Relaxed point defects in SrO (Fm-3m)

Each is one defect in a periodic cell, named by the atoms that it adds and removes. Nearby atoms may have rearranged, and its site needn't be the most stable one. Unless it was free, the lattice is the bulk crystal's, which may come from another functional.

Ce in place of one Sr atom (CeO27Sr26, atomic moments summing to 1.3 μB), relaxed in r2SCAN:
54
Lattice="-7.7398 0 7.7398 0 7.7398 7.7398 -7.7398 7.7398 0" pbc="T T T"
O -7.738 7.737 2.46
Sr -5.153 2.579 2.579
O -2.572 2.578 2.573
O -5.162 5.163 2.572
Sr -2.581 5.162 2.58
Sr -5.147 0.002 5.149
Sr -7.735 2.592 5.144
O -5.161 2.58 5.158
Sr -2.585 2.579 5.152
O -7.735 5.164 5.161
Sr -5.151 5.159 5.15
O -2.575 5.158 5.16
O -10.312 7.741 5.158
Sr -7.737 7.741 5.152
O -5.162 7.737 5.161
O -7.742 10.318 5.161
O -7.739 2.443 7.735
Sr -12.883 5.15 7.735
O -10.313 5.159 7.735
Sr -7.741 5.166 7.736
O -5.165 5.162 7.734
Sr -2.59 5.152 7.736
O -13.009 7.738 7.737
Sr -10.319 7.738 7.736
O -7.737 7.739 7.733
Sr -5.154 7.742 7.738
O -2.465 7.741 7.734
Sr -12.886 10.326 7.734
O -10.31 10.317 7.734
Sr -7.735 10.313 7.736
O -5.162 10.321 7.734
O -7.736 13.037 7.735
O -7.733 5.161 10.311
Sr -12.888 7.744 10.325
O -10.313 7.742 10.312
Sr -7.739 7.738 10.313
O -5.165 7.739 10.314
Sr -2.59 7.736 10.323
Sr -15.474 10.329 10.328
O -12.899 10.322 10.31
Sr -10.323 10.32 10.318
O -7.74 10.314 10.311
Sr -12.89 12.901 10.318
O -10.314 12.898 10.312
Sr -7.739 12.886 10.327
Sr -7.741 5.15 12.883
Sr -10.326 7.736 12.887
Sr -12.895 10.318 12.889
O -10.314 10.317 12.897
O -12.903 12.902 12.897
Sr -10.322 12.901 12.891
O -7.737 7.741 13.005
Ce -7.737 7.74 15.471
Sr -10.332 10.329 15.475

Ce in place of one Sr atom (CeO27Sr26, charge -2, atomic moments summing to 1.3 μB), relaxed in r2SCAN:
54
Lattice="-7.7398 0 7.7398 0 7.7398 7.7398 -7.7398 7.7398 0" pbc="T T T"
O -7.738 7.739 2.514
Sr -5.157 2.575 2.583
O -2.576 2.58 2.577
Sr -7.739 5.159 2.588
O -5.159 5.16 2.573
Sr -10.32 7.738 2.582
Sr -5.156 5.16 5.15
O -5.158 2.582 5.161
Sr -2.582 2.58 5.152
O -7.734 5.159 5.166
O -2.579 5.159 5.156
O -10.314 7.745 5.161
Sr -7.735 7.737 5.154
O -5.156 7.736 5.16
O -7.744 10.316 5.157
O -7.734 2.49 7.73
Sr -10.324 2.586 7.737
Sr -2.588 5.149 7.733
O -10.314 5.16 7.732
Sr -7.742 5.167 7.739
O -5.166 5.166 7.734
O -12.977 7.741 7.737
Sr -10.317 7.734 7.735
O -7.739 7.741 7.735
Sr -5.161 7.745 7.734
O -2.503 7.736 7.734
Sr -12.886 10.329 7.737
O -10.307 10.313 7.735
Sr -7.73 10.316 7.73
O -5.159 10.318 7.738
O -7.74 12.992 7.741
Sr -7.737 2.581 10.318
Sr -10.316 5.162 10.316
O -7.732 5.16 10.312
Sr -12.897 7.742 10.321
O -10.317 7.743 10.31
Sr -7.738 7.74 10.316
O -5.159 7.735 10.308
O -12.898 10.322 10.314
Sr -10.321 10.319 10.32
O -7.742 10.319 10.303
Sr -12.893 12.901 10.318
O -10.317 12.897 10.308
Sr -7.739 5.156 12.893
Sr -10.316 7.74 12.89
Sr -5.154 7.741 12.888
Sr -12.899 10.316 12.894
O -10.317 10.322 12.896
Sr -7.737 10.319 12.883
O -12.899 12.899 12.891
Sr -10.318 12.905 12.886
O -7.736 7.738 12.958
Ce -7.741 7.742 15.477
Sr -12.889 12.89 15.471

Ce in place of one Sr atom (CeO27Sr26, charge -1, atomic moments summing to 1.7 μB), loosely relaxed in r2SCAN:
54
Lattice="-7.7398 0 7.7398 0 7.7398 7.7398 -7.7398 7.7398 0" pbc="T T T"
O -7.737 7.734 2.47
O -2.575 2.575 2.563
O -5.155 5.155 2.562
O -5.155 2.576 5.143
Sr -2.576 2.574 5.139
O -7.736 5.159 5.149
Sr -5.159 5.155 5.138
O -2.578 5.154 5.14
O -10.313 7.736 5.148
O -5.159 7.734 5.144
O -7.737 10.311 5.144
Sr -7.736 7.734 5.15
O -7.735 2.472 7.716
Sr -5.147 2.585 7.721
Sr -2.587 5.144 7.718
O -10.311 5.162 7.717
Sr -7.737 5.168 7.72
O -5.163 5.161 7.721
O -13 7.735 7.719
Sr -10.302 7.734 7.72
O -7.736 7.736 7.723
Sr -5.169 7.734 7.717
O -2.471 7.735 7.719
O -10.31 10.307 7.721
Sr -7.737 10.304 7.717
O -5.163 10.307 7.72
O -7.739 12.997 7.722
Sr -7.735 2.581 10.307
Sr -10.315 5.155 10.301
O -7.735 5.158 10.293
Sr -5.157 5.155 10.305
Sr -12.892 7.734 10.307
O -10.315 7.736 10.292
Sr -7.739 7.734 10.296
O -5.162 7.734 10.29
Sr -2.585 7.736 10.31
O -12.894 10.314 10.299
Sr -10.313 10.315 10.305
O -7.735 10.31 10.288
Sr -5.155 10.315 10.304
O -10.316 12.895 10.296
Sr -7.735 12.887 10.312
Sr -7.737 5.15 12.872
Sr -10.321 7.735 12.869
Sr -5.15 7.735 12.868
Sr -12.897 10.315 12.877
O -10.317 10.314 12.883
Sr -7.736 10.322 12.865
O -12.896 12.895 12.882
Sr -10.315 12.895 12.874
O -7.736 7.737 12.975
Ce -7.735 7.736 15.463
Sr -10.329 10.328 15.463
Sr -12.886 12.882 15.462

Ce in place of one Sr atom (CeO27Sr26, charge +1, atomic moments summing to 0.9 μB), loosely relaxed in r2SCAN:
54
Lattice="-7.7398 0 7.7398 0 7.7398 7.7398 -7.7398 7.7398 0" pbc="T T T"
O -7.739 7.738 2.454
Sr -5.155 2.584 2.578
O -2.575 2.578 2.574
Sr -7.733 5.146 2.59
O -5.158 5.162 2.569
Sr -2.579 5.157 2.579
Sr -5.154 5.152 5.148
Sr -12.882 7.735 5.148
O -5.163 2.573 5.157
Sr -2.584 2.582 5.154
O -7.738 5.173 5.165
O -2.575 5.162 5.158
O -10.307 7.739 5.159
Sr -7.734 7.746 5.169
O -5.164 7.736 5.166
O -7.74 10.317 5.159
O -7.729 2.455 7.733
Sr -10.323 2.591 7.737
Sr -5.14 2.594 7.734
Sr -2.595 5.148 7.735
O -10.314 5.165 7.734
Sr -7.742 5.17 7.738
O -5.17 5.172 7.732
O -13.021 7.742 7.739
Sr -10.306 7.738 7.732
O -7.74 7.735 7.735
Sr -5.174 7.745 7.739
O -2.457 7.74 7.732
O -10.303 10.311 7.737
Sr -7.731 10.3 7.731
O -5.159 10.318 7.734
O -7.745 13.019 7.737
Sr -7.74 2.59 10.324
O -7.735 5.166 10.31
Sr -12.886 7.739 10.33
O -10.309 7.74 10.304
Sr -7.738 7.737 10.301
O -5.167 7.74 10.311
Sr -2.593 7.742 10.324
O -12.902 10.316 10.311
Sr -10.323 10.324 10.322
O -7.739 10.31 10.305
Sr -12.89 12.896 10.316
O -10.311 12.904 10.311
Sr -7.737 5.152 12.886
Sr -10.328 7.74 12.88
Sr -12.896 10.319 12.89
O -10.316 10.316 12.9
Sr -7.741 10.337 12.882
O -12.901 12.899 12.896
Sr -10.323 12.895 12.891
O -7.736 7.744 13.016
Ce -7.739 7.737 15.475
Sr -12.89 12.892 15.472

Ce in place of one Sr atom (CeO27Sr26, charge +2), relaxed in HSE06:
54
Lattice="-7.7398 0 7.7398 0 7.7398 7.7398 -7.7398 7.7398 0" pbc="T T T"
O -7.734 7.74 2.299
Sr -5.153 2.587 2.587
O -2.569 2.568 2.563
O -5.17 5.17 2.565
Sr -2.586 5.152 2.58
Sr -10.333 7.738 2.597
Sr -7.735 2.601 5.134
Sr -2.582 2.588 5.147
Sr -5.148 5.151 5.149
Sr -2.602 7.741 5.14
O -5.166 2.568 5.169
O -7.735 5.174 5.169
O -2.565 5.171 5.164
O -10.308 7.741 5.169
Sr -7.742 7.741 5.184
O -5.175 7.738 5.164
O -7.736 10.307 5.164
O -7.736 2.301 7.733
Sr -5.138 2.6 7.739
Sr -12.879 5.143 7.735
Sr -2.598 5.141 7.733
O -10.305 5.171 7.733
Sr -7.737 5.186 7.737
O -5.171 5.174 7.735
O -13.176 7.743 7.733
Sr -10.289 7.74 7.738
O -7.737 7.737 7.736
Sr -5.186 7.74 7.731
O -2.3 7.738 7.738
O -10.305 10.307 7.733
Sr -7.738 10.289 7.731
O -5.169 10.309 7.739
O -7.74 13.176 7.738
Sr -7.739 2.599 10.331
O -7.739 5.172 10.304
Sr -12.874 7.74 10.33
O -10.301 7.74 10.305
Sr -7.733 7.739 10.288
O -5.166 7.739 10.3
O -12.909 10.309 10.307
Sr -10.327 10.326 10.319
O -7.74 10.307 10.3
Sr -12.893 12.893 10.321
O -10.309 12.909 10.302
Sr -7.74 12.881 10.336
Sr -5.142 7.738 12.873
Sr -12.889 10.325 12.891
O -10.305 10.31 12.902
Sr -15.474 12.88 12.878
O -12.905 12.909 12.905
Sr -10.321 12.894 12.885
O -7.742 7.741 13.173
Ce -7.737 7.738 15.476
Sr -10.336 10.338 15.472

Ce in place of one Sr atom (CeO27Sr26, charge +1, atomic moments summing to 0.9 μB), relaxed in HSE06:
54
Lattice="-7.7398 0 7.7398 0 7.7398 7.7398 -7.7398 7.7398 0" pbc="T T T"
O -7.737 7.739 2.437
Sr -5.157 2.583 2.579
O -2.575 2.576 2.572
O -5.161 5.164 2.571
Sr -2.579 5.157 2.579
O -5.162 2.574 5.16
Sr -2.582 2.582 5.154
O -7.737 5.167 5.161
Sr -5.154 5.154 5.152
O -2.574 5.163 5.159
O -10.312 7.739 5.159
Sr -7.737 7.742 5.157
O -5.162 7.738 5.161
O -7.739 10.316 5.159
O -7.735 2.44 7.733
Sr -10.332 2.595 7.736
Sr -5.141 2.598 7.735
Sr -2.593 5.143 7.735
O -10.314 5.164 7.735
Sr -7.738 5.162 7.736
O -5.164 5.168 7.735
O -13.036 7.742 7.735
Sr -10.314 7.739 7.734
O -7.738 7.738 7.735
Sr -5.163 7.742 7.736
O -2.441 7.739 7.734
O -10.309 10.313 7.736
Sr -7.736 10.314 7.734
O -5.16 10.317 7.735
O -7.739 13.036 7.736
Sr -7.739 2.595 10.329
O -7.736 5.165 10.311
Sr -12.882 7.74 10.331
O -10.312 7.74 10.309
Sr -7.737 7.74 10.312
O -5.162 7.739 10.311
Sr -2.592 7.74 10.33
O -12.902 10.315 10.311
Sr -10.322 10.323 10.318
O -7.739 10.314 10.308
Sr -12.893 12.896 10.316
O -10.313 12.904 10.31
Sr -7.737 12.883 10.331
Sr -7.738 5.147 12.881
Sr -10.332 7.739 12.879
Sr -5.142 7.739 12.88
Sr -12.896 10.321 12.891
O -10.314 10.314 12.899
Sr -7.738 10.337 12.878
O -12.901 12.902 12.898
Sr -10.319 12.896 12.891
O -7.737 7.742 13.032
Ce -7.739 7.737 15.474
Sr -12.883 12.886 15.474

Ce in place of one Sr atom (CeO27Sr26, atomic moments summing to 1.2 μB), loosely relaxed in HSE06:
54
Lattice="-7.7398 0 7.7398 0 7.7398 7.7398 -7.7398 7.7398 0" pbc="T T T"
O -7.739 7.738 2.459
Sr -5.153 2.579 2.579
O -2.572 2.578 2.573
O -5.162 5.164 2.572
Sr -2.581 5.163 2.581
Sr -7.735 2.592 5.146
Sr -7.737 7.742 5.149
Sr -2.585 7.734 5.148
Sr -5.148 0.003 5.15
O -5.16 2.58 5.158
Sr -2.585 2.579 5.152
O -7.735 5.164 5.16
Sr -5.151 5.159 5.151
O -2.576 5.157 5.16
O -10.311 7.742 5.158
O -5.162 7.737 5.161
O -7.742 10.318 5.161
O -7.741 2.436 7.736
Sr -12.884 5.15 7.734
O -10.313 5.158 7.735
Sr -7.741 5.163 7.736
O -5.165 5.161 7.735
Sr -2.589 5.153 7.736
O -13.011 7.737 7.736
Sr -10.321 7.738 7.735
O -7.736 7.739 7.732
Sr -5.152 7.742 7.738
O -2.463 7.741 7.734
Sr -12.886 10.325 7.734
O -10.311 10.318 7.734
Sr -7.735 10.315 7.737
O -5.162 10.321 7.734
O -7.734 13.043 7.735
O -7.733 5.161 10.311
Sr -12.889 7.745 10.324
O -10.312 7.743 10.312
Sr -7.739 7.738 10.315
O -5.165 7.738 10.314
Sr -2.589 7.736 10.321
Sr -15.473 10.328 10.327
O -12.899 10.322 10.31
Sr -10.324 10.32 10.317
O -7.741 10.314 10.312
Sr -12.889 12.901 10.318
O -10.314 12.898 10.311
Sr -7.74 12.886 10.326
Sr -7.741 5.151 12.884
Sr -12.894 10.317 12.889
O -10.313 10.316 12.896
O -12.904 12.902 12.896
Sr -10.323 12.901 12.89
O -7.737 7.741 13.004
Ce -7.737 7.74 15.47
Sr -10.331 10.328 15.475

Ce in place of one Sr atom (CeO27Sr26, charge -2, atomic moments summing to 1.3 μB), relaxed in HSE06:
54
Lattice="-7.7398 0 7.7398 0 7.7398 7.7398 -7.7398 7.7398 0" pbc="T T T"
O -7.737 7.737 2.527
Sr -5.159 2.578 2.581
O -2.581 2.585 2.578
Sr -7.735 5.162 2.583
O -5.154 5.157 2.579
Sr -10.311 7.742 2.58
Sr -5.162 7.739 2.578
Sr -7.739 10.312 2.58
Sr -2.577 2.573 5.15
Sr -5.159 5.164 5.149
Sr -7.737 7.743 5.15
O -5.155 2.583 5.158
O -7.736 5.163 5.168
O -2.581 5.154 5.155
O -10.317 7.738 5.165
O -5.158 7.739 5.163
O -7.739 10.323 5.164
O -7.735 2.481 7.734
Sr -12.892 5.155 7.736
O -10.313 5.162 7.734
Sr -7.738 5.162 7.737
O -5.161 5.159 7.734
Sr -2.583 5.159 7.734
O -12.983 7.741 7.735
Sr -10.321 7.74 7.736
O -7.739 7.739 7.735
Sr -5.158 7.74 7.734
O -2.494 7.739 7.736
Sr -12.891 10.321 7.736
O -10.313 10.32 7.735
Sr -7.735 10.317 7.733
O -5.161 10.317 7.736
O -7.739 12.997 7.737
Sr -10.317 5.164 10.318
O -7.736 5.157 10.306
Sr -5.159 5.165 10.32
O -10.316 7.741 10.307
Sr -7.737 7.736 10.32
O -5.157 7.74 10.305
O -12.894 10.324 10.314
Sr -10.316 10.317 10.32
O -7.739 10.317 10.302
O -10.32 12.897 10.312
Sr -7.737 5.168 12.89
Sr -10.312 7.738 12.892
O -7.738 7.742 12.942
Sr -5.163 7.739 12.89
Sr -12.899 10.316 12.892
O -10.321 10.321 12.891
Sr -7.74 10.317 12.887
O -12.895 12.896 12.892
Sr -10.317 12.9 12.89
Ce -7.739 7.739 15.475
Sr -10.322 10.325 15.474

V in place of one Sr atom (O27Sr26V, charge +3), loosely relaxed in r2SCAN:
54
Lattice="-7.7398 0 7.7398 0 7.7398 7.7398 -7.7398 7.7398 0" pbc="T T T"
O -7.735 7.825 1.882
Sr -5.142 2.599 2.603
O -2.545 2.566 2.556
O -5.179 5.218 2.567
Sr -2.593 5.165 2.602
Sr -10.294 7.761 2.581
Sr -7.73 2.647 5.11
Sr -10.327 5.181 5.147
O -7.73 10.253 5.135
Sr -5.162 0.026 5.179
O -5.177 2.572 5.2
Sr -2.579 2.6 5.151
O -7.73 5.171 5.183
Sr -5.133 5.172 5.153
O -2.545 5.222 5.191
Sr -7.731 7.715 5.235
O -10.299 7.76 5.188
O -5.164 7.756 5.171
Sr -7.728 12.899 5.266
V -7.731 0.407 7.746
O -7.733 2.18 7.749
Sr -10.372 2.647 7.742
O -10.294 5.176 7.745
Sr -7.73 5.161 7.748
O -7.731 7.65 7.744
Sr -5.221 7.718 7.742
O -13.599 7.83 7.742
O -10.348 10.261 7.741
Sr -7.734 10.27 7.749
O -7.73 12.66 7.748
Sr -10.214 12.904 7.747
O -5.162 5.174 7.752
Sr -10.242 7.721 7.759
O -1.871 7.83 7.755
O -5.117 10.262 7.752
Sr -12.831 10.383 7.754
Sr -5.248 12.9 7.754
Sr -7.732 12.909 10.23
O -7.733 5.177 10.316
Sr -7.728 7.725 10.252
Sr -12.903 7.766 10.301
O -10.298 7.75 10.33
O -5.163 7.758 10.314
O -12.916 10.313 10.307
Sr -10.318 10.331 10.328
O -10.287 12.952 10.301
O -7.73 10.262 10.365
Sr -15.472 10.391 10.391
Sr -12.875 12.916 10.351
Sr -10.298 7.774 12.94
Sr -12.884 10.338 12.905
O -10.286 10.319 12.927
O -12.915 12.958 12.94
O -7.732 7.82 13.611

V in place of one Sr atom (O27Sr26V, charge +1, atomic moments summing to 1.8 μB), relaxed in r2SCAN:
54
Lattice="-7.7398 0 7.7398 0 7.7398 7.7398 -7.7398 7.7398 0" pbc="T T T"
Sr -2.582 2.571 0.012
V -8.019 7.739 0.316
O -7.806 7.741 2.257
Sr -5.169 2.586 2.585
O -2.58 2.581 2.583
Sr -0.01 2.592 2.585
O -5.184 5.167 2.574
O -10.275 7.739 5.145
Sr -7.724 7.739 5.134
O -5.185 2.576 5.184
Sr -2.587 2.589 5.171
Sr -5.153 5.148 5.154
O -7.74 5.169 5.161
O -2.575 5.166 5.178
O -5.159 7.739 5.155
O -7.736 10.311 5.157
O -10.266 5.131 7.739
Sr -7.718 5.232 7.716
O -5.17 5.163 7.739
Sr -10.296 7.739 7.715
O -7.668 7.738 7.661
Sr -5.124 7.742 7.722
Sr -12.918 10.238 7.749
Sr -7.723 10.247 7.713
O -10.268 10.346 7.744
O -5.172 10.317 7.734
Sr -10.316 12.905 7.747
O -7.773 1.985 7.756
Sr -12.916 5.246 7.753
O -12.749 7.741 7.76
O -2.308 7.739 7.806
O -7.773 13.493 7.758
O -7.741 5.131 10.263
Sr -10.321 5.161 10.316
Sr -12.869 7.741 10.275
O -10.308 7.74 10.303
Sr -7.722 7.739 10.285
O -5.15 7.738 10.278
O -12.926 10.314 10.31
Sr -10.32 10.318 10.321
O -7.744 10.349 10.259
Sr -12.906 12.894 10.329
O -10.319 12.896 10.319
Sr -7.749 12.886 10.325
Sr -2.647 7.739 10.373
O -7.751 7.738 12.731
Sr -7.754 5.246 12.919
Sr -10.267 7.741 12.882
Sr -7.749 10.232 12.917
Sr -12.889 10.33 12.889
O -10.312 10.315 12.92
O -12.928 12.903 12.926
Sr -10.333 12.894 12.904
Sr -5.223 7.738 12.961

V in place of one Sr atom (O27Sr26V, charge -1, atomic moments summing to 2.3 μB), relaxed in r2SCAN:
54
Lattice="-7.7398 0 7.7398 0 7.7398 7.7398 -7.7398 7.7398 0" pbc="T T T"
V -7.743 7.747 0.013
O -7.74 7.74 2.385
Sr -5.155 2.581 2.579
O -2.573 2.577 2.573
O -5.162 5.164 2.573
Sr -2.58 5.159 2.578
O -5.161 2.578 5.16
Sr -2.581 2.582 5.154
O -7.736 5.175 5.164
Sr -5.154 5.159 5.154
O -2.575 5.162 5.16
O -10.309 7.742 5.16
Sr -7.738 7.74 5.155
O -5.167 7.738 5.161
O -7.74 10.305 5.162
O -7.741 2.389 7.737
Sr -5.196 2.54 7.736
Sr -12.936 5.199 7.736
O -10.308 5.168 7.735
Sr -7.738 5.161 7.734
O -5.17 5.171 7.736
Sr -2.539 5.198 7.735
O -13.068 7.738 7.737
Sr -10.323 7.739 7.734
O -7.736 7.738 7.733
Sr -5.154 7.74 7.735
O -2.394 7.742 7.738
O -10.306 10.307 7.735
Sr -7.737 10.323 7.733
O -5.165 10.309 7.735
O -7.737 13.071 7.737
Sr -7.737 2.544 10.277
O -7.735 5.17 10.304
Sr -12.933 7.742 10.277
O -10.309 7.741 10.308
Sr -7.737 7.739 10.323
O -5.165 7.738 10.308
Sr -2.543 7.739 10.277
O -12.9 10.319 10.311
Sr -10.321 10.321 10.317
O -7.74 10.306 10.305
Sr -12.894 12.898 10.317
O -10.314 12.901 10.311
Sr -7.739 12.935 10.277
Sr -7.738 5.199 12.933
Sr -10.28 7.739 12.932
Sr -5.196 7.741 12.933
Sr -12.894 10.321 12.892
O -10.312 10.317 12.899
Sr -7.736 10.281 12.932
O -12.902 12.903 12.9
Sr -10.321 12.899 12.892
O -7.739 7.74 13.048
Sr -10.281 10.282 15.476

V in place of one Sr atom (O27Sr26V, charge -3, atomic moments summing to 2.3 μB), relaxed in r2SCAN:
54
Lattice="-7.7398 0 7.7398 0 7.7398 7.7398 -7.7398 7.7398 0" pbc="T T T"
O -7.739 7.74 2.374
O -2.573 2.578 2.566
O -5.162 5.162 2.567
Sr -5.191 0.002 5.189
Sr -7.735 2.548 5.191
O -5.16 2.579 5.157
Sr -2.578 2.58 5.151
O -7.738 5.169 5.155
Sr -5.159 5.161 5.153
O -2.576 5.162 5.158
Sr 0 5.191 5.191
O -10.313 7.742 5.155
Sr -7.736 7.739 5.158
O -5.161 7.738 5.154
O -7.738 10.31 5.155
V -7.74 0.004 7.74
O -7.742 2.418 7.737
Sr -5.194 2.547 7.734
Sr -12.93 5.194 7.735
O -10.316 5.167 7.734
Sr -7.736 5.153 7.735
O -5.162 5.173 7.735
O -13.096 7.74 7.735
Sr -10.314 7.738 7.737
O -7.739 7.739 7.733
Sr -5.165 7.741 7.734
O -2.382 7.74 7.738
O -10.313 10.306 7.733
Sr -7.738 10.327 7.736
O -5.158 10.312 7.734
Sr -10.279 12.932 7.734
O -7.734 13.048 7.736
Sr -7.735 2.548 10.282
Sr -10.318 5.163 10.317
O -7.737 5.168 10.316
Sr -5.158 5.161 10.317
Sr -12.931 7.741 10.281
O -10.314 7.741 10.317
Sr -7.737 7.739 10.31
O -5.16 7.738 10.316
Sr -2.544 7.738 10.284
O -12.899 10.319 10.311
Sr -10.317 10.319 10.315
O -7.737 10.311 10.317
Sr -5.156 10.317 10.317
O -10.315 12.901 10.311
Sr -7.74 12.93 10.28
Sr -10.283 7.739 12.93
Sr -12.896 10.317 12.891
O -10.313 10.318 12.901
O -12.902 12.902 12.902
Sr -10.318 12.903 12.891
O -7.737 7.74 13.091
Sr -10.285 10.285 15.474

V in place of one Sr atom (O27Sr26V, atomic moments summing to 2.6 μB), loosely relaxed in r2SCAN:
54
Lattice="-7.7398 0 7.7398 0 7.7398 7.7398 -7.7398 7.7398 0" pbc="T T T"
O -7.753 7.74 2.357
O -2.583 2.579 2.579
O -5.164 5.162 2.577
Sr -5.199 0 5.199
O -5.163 2.577 5.161
Sr -2.579 2.583 5.157
O -7.739 5.177 5.167
Sr -5.158 5.159 5.155
O -2.579 5.163 5.161
O -10.292 7.741 5.156
Sr -7.736 7.737 5.153
O -5.173 7.743 5.172
O -7.738 10.3 5.164
O -7.75 2.379 7.747
Sr -10.287 2.554 7.739
Sr -12.933 5.203 7.739
O -10.295 5.161 7.733
Sr -7.735 5.158 7.735
O -5.168 5.174 7.736
O -12.932 7.74 7.747
Sr -10.316 7.739 7.736
O -7.711 7.737 7.706
Sr -5.161 7.736 7.735
Sr -12.934 10.276 7.74
O -10.298 10.316 7.734
Sr -7.737 10.321 7.735
O -5.167 10.3 7.734
Sr -10.287 12.926 7.741
O -7.747 13.073 7.746
O -2.36 7.741 7.752
V -0.102 7.743 7.836
Sr -7.743 2.555 10.285
Sr -10.317 5.162 10.314
O -7.737 5.161 10.294
Sr -5.16 5.159 10.316
Sr -12.925 7.741 10.283
O -10.307 7.742 10.306
Sr -7.737 7.738 10.311
O -5.157 7.74 10.292
Sr -2.563 7.741 10.3
O -12.904 10.319 10.317
Sr -10.319 10.324 10.315
O -7.739 10.314 10.295
Sr -5.162 10.323 10.315
O -10.322 12.903 10.319
Sr -7.744 12.924 10.285
Sr -7.74 5.202 12.931
Sr -10.284 7.742 12.923
O -7.747 7.74 12.931
Sr -12.896 10.326 12.893
O -10.32 10.32 12.9
Sr -7.743 10.277 12.932
O -12.903 12.905 12.901
Sr -10.319 12.9 12.896

V in place of one Sr atom (O64Sr63V, charge +2, atomic moments summing to 0.9 μB), loosely relaxed in r2SCAN:
128
Lattice="-10.3197 0 10.3197 0 10.3197 10.3197 -10.3197 10.3197 0" pbc="T T T"
V -0.326 0 0.327
O -10.409 10.319 2.19
Sr -5.174 2.593 2.593
O -2.563 2.564 2.565
Sr -7.735 5.173 2.578
O -5.159 5.162 2.57
Sr -2.584 5.163 2.583
Sr -10.324 7.729 2.608
O -7.777 7.757 2.562
Sr -10.324 12.91 2.609
Sr -2.657 0 2.657
O -10.321 7.772 5.115
O -12.869 10.319 5.146
O -7.77 10.319 5.13
O -10.322 12.868 5.115
Sr -7.741 2.573 5.168
O -5.16 2.58 5.159
Sr -2.594 2.593 5.176
Sr -10.313 5.147 5.17
O -7.747 5.16 5.158
Sr -5.162 5.163 5.164
O -2.568 5.162 5.158
Sr -7.726 7.737 5.152
O -5.156 7.742 5.155
Sr -15.512 10.32 5.194
Sr -10.314 10.32 5.233
Sr -5.165 2.573 7.739
Sr -7.744 5.139 7.742
O -5.159 5.159 7.749
Sr -2.579 5.173 7.734
Sr -15.485 7.745 7.739
O -12.886 7.736 7.748
Sr -10.311 7.738 7.72
O -7.739 7.742 7.741
Sr -5.15 7.736 7.725
O -15.471 10.319 7.733
Sr -12.908 10.32 7.734
O -10.309 10.319 7.708
Sr -7.724 10.32 7.722
O -12.886 12.904 7.748
Sr -10.311 12.9 7.72
O -7.739 12.898 7.741
Sr -7.804 0 7.804
O -7.761 2.572 7.763
O -10.322 5.127 7.773
O -2.56 7.757 7.778
O -5.131 10.319 7.772
O -10.322 15.511 7.773
O -10.334 1.792 10.335
O -12.847 5.111 10.32
O -7.772 5.127 10.321
Sr -5.168 5.146 10.315
Sr -15.488 5.174 10.315
Sr -10.306 5.295 10.307
O -15.475 7.729 10.32
O -10.305 7.726 10.305
Sr -7.72 7.738 10.314
Sr -2.608 7.729 10.325
Sr -18.034 7.831 10.319
Sr -12.906 7.751 10.32
O -5.115 7.772 10.32
O -17.898 10.319 10.349
Sr -15.435 10.32 10.31
O -12.86 10.319 10.306
Sr -10.313 10.32 10.314
O -7.707 10.319 10.307
Sr -5.232 10.32 10.316
Sr -18.034 12.807 10.319
O -15.475 12.91 10.32
Sr -12.906 12.888 10.32
O -10.305 12.913 10.305
Sr -7.72 12.9 10.314
O -5.115 12.868 10.321
Sr -2.609 12.909 10.325
Sr -10.306 15.345 10.307
O -12.847 15.527 10.32
O -7.772 15.511 10.321
O -10.334 18.847 10.335
O -2.189 10.319 10.41
O -10.321 5.112 12.848
Sr -18.012 10.32 12.847
O -10.321 15.527 12.848
Sr -15.475 7.74 12.899
O -12.894 7.738 12.895
O -7.747 7.736 12.888
Sr -10.318 7.751 12.906
O -15.469 10.319 12.907
Sr -12.888 10.32 12.888
O -10.307 10.319 12.861
Sr -7.734 10.32 12.906
O -5.146 10.319 12.871
O -18.096 12.882 12.881
Sr -15.475 12.898 12.899
O -12.894 12.903 12.895
Sr -10.318 12.888 12.905
O -7.747 12.904 12.888
Sr -18.055 15.467 12.897
O -15.478 15.476 12.889
Sr -12.904 15.477 12.903
Sr -15.494 18.045 12.913
O -12.883 18.076 12.884
Sr -10.308 10.32 15.436
Sr -12.9 7.74 15.476
O -10.321 7.729 15.475
Sr -7.74 7.745 15.487
Sr -15.475 10.32 15.477
O -12.906 10.319 15.469
O -7.731 10.319 15.47
Sr -18.046 12.901 15.472
O -15.476 12.898 15.475
Sr -12.9 12.898 15.476
O -10.321 12.911 15.475
Sr -20.633 15.494 15.489
O -18.067 15.478 15.478
Sr -15.482 15.477 15.484
O -12.887 15.476 15.478
Sr -12.914 18.045 15.495
O -15.48 18.06 15.479
O -10.349 10.319 17.899
Sr -10.317 7.831 18.034
Sr -12.847 10.32 18.012
Sr -10.317 12.807 18.034
Sr -15.47 12.901 18.045
O -12.88 12.883 18.098
Sr -18.063 15.501 18.062
O -15.479 15.479 18.069
Sr -12.898 15.467 18.054
O -18.08 18.068 18.082
